Relaxed structures: R-3m Bi(01-12) on Pnma BiF3(010)

4 cells of Bi(01-12) on 3 of BiF3(010), with [20-2-1] along [100]; the film is strained by +4.7% and −2.1% in the plane and −0.1% along its normal. The learned potential PET-MAD placed the film on the substrate, for up to three pairs of terminations. DFT then relaxed up to 6 Å on each side of the interface, with the rest of the substrate held and the rest of the film rigid, and the same atoms of each slab alone.

The strained slab of R-3m Bi(01-12) alone (Bi32), relaxed in r2SCAN+rVV10:
32
Lattice="0 6.7806 0 -13.1082 0 0 0 0 23.04" pbc="T T F"
Bi -11.144 0.503 6.766
Bi -4.59 0.503 6.766
Bi -7.69 0.875 6.79
Bi -1.136 0.875 6.79
Bi -7.866 3.893 6.766
Bi -1.312 3.893 6.766
Bi -10.967 4.265 6.79
Bi -4.413 4.265 6.79
Bi -7.853 0.536 9.831
Bi -1.299 0.536 9.831
Bi -10.967 0.881 9.82
Bi -4.413 0.881 9.82
Bi -11.13 3.926 9.831
Bi -4.576 3.927 9.831
Bi -7.69 4.272 9.82
Bi -1.136 4.272 9.82
Bi -7.617 1.172 13.246
Bi -1.063 1.172 13.246
Bi -10.894 4.562 13.246
Bi -4.34 4.562 13.246
Bi -11.085 0.856 13.254
Bi -4.53 0.856 13.254
Bi -7.808 4.247 13.254
Bi -1.254 4.247 13.254
Bi -7.775 0.889 16.286
Bi -1.221 0.889 16.286
Bi -10.861 1.239 16.311
Bi -4.306 1.239 16.311
Bi -11.052 4.279 16.286
Bi -4.498 4.279 16.286
Bi -7.583 4.63 16.311
Bi -1.029 4.63 16.311
